Relaxed structures: P63/mcm Y5Si3(0001) on Cmcm CrB(111)

2 cells of Y5Si3(0001) on 7 of CrB(111), with [11-20] along [31-4]; the film is strained by −1.7% and −4.5% in the plane and +1.9% along its normal. The learned potential PET-MAD placed the film on the substrate, for up to three pairs of terminations. DFT then relaxed up to 6 Å on each side of the interface, with the rest of the substrate held and the rest of the film rigid, and the same atoms of each slab alone.

The strained slab of P63/mcm Y5Si3(0001) alone (24 Si and 40 Y atoms), relaxed in r2SCAN+rVV10:
64
Lattice="-7.1791 -4.0279 0 7.1876 -12.0838 0 0 0 25.92" pbc="T T F"
Y -0.486 -10.542 6.559
Y -0.489 -2.486 6.558
Si 4.785 -13.065 8.017
Si -2.398 -9.037 8.019
Si -0.903 -12.884 8.053
Si 1.755 -9.716 8.103
Si -5.428 -5.688 8.103
Si -0.908 -4.828 8.052
Y -3.528 -3.571 8.249
Y 0.049 -15.521 8.273
Y 1.949 -12.58 8.295
Y 3.656 -7.6 8.25
Y 0.044 -7.465 8.273
Y 1.944 -4.525 8.295
Y 4.293 -10.563 9.604
Y -2.891 -6.534 9.604
Y -0.547 -10.543 9.779
Y -0.552 -2.487 9.779
Si 6.192 -12.134 11.326
Si 1.894 -11.368 11.303
Si -0.991 -8.105 11.326
Si 4.706 -8.138 11.304
Si -2.477 -4.11 11.304
Si 1.89 -3.312 11.302
Y 0.129 -13.581 11.387
Y 3.615 -13.596 11.387
Y -3.568 -9.568 11.387
Y 1.87 -8.469 11.35
Y 0.124 -5.526 11.388
Y -5.314 -4.441 11.351
Y -0.529 -10.55 12.964
Y 4.268 -10.548 12.964
Y -2.916 -6.52 12.964
Y -0.533 -2.494 12.964
Y 0.126 -15.551 14.526
Y 1.869 -12.634 14.55
Y 0.122 -7.495 14.526
Y 3.604 -7.502 14.533
Y 1.865 -4.579 14.55
Y -3.579 -3.474 14.533
Si -0.961 -12.951 14.611
Si 4.726 -12.999 14.588
Si 1.843 -9.717 14.607
Si -2.458 -8.971 14.588
Si -5.34 -5.69 14.607
Si -0.965 -4.895 14.611
Y 4.277 -10.558 16.11
Y -2.907 -6.53 16.11
Y -0.549 -10.537 16.312
Y -0.553 -2.481 16.312
Y 1.794 -8.495 17.611
Y -5.389 -4.467 17.611
Y 3.66 -13.629 17.659
Y 0.102 -13.519 17.663
Y -3.523 -9.601 17.659
Y 0.098 -5.463 17.663
Si 1.982 -11.364 17.781
Si 4.647 -8.224 17.795
Si -5.201 -7.336 17.781
Si -2.537 -4.196 17.795
Si 6.123 -12.06 17.852
Si -1.06 -8.032 17.852
Y 4.227 -10.544 19.314
Y -2.956 -6.516 19.314
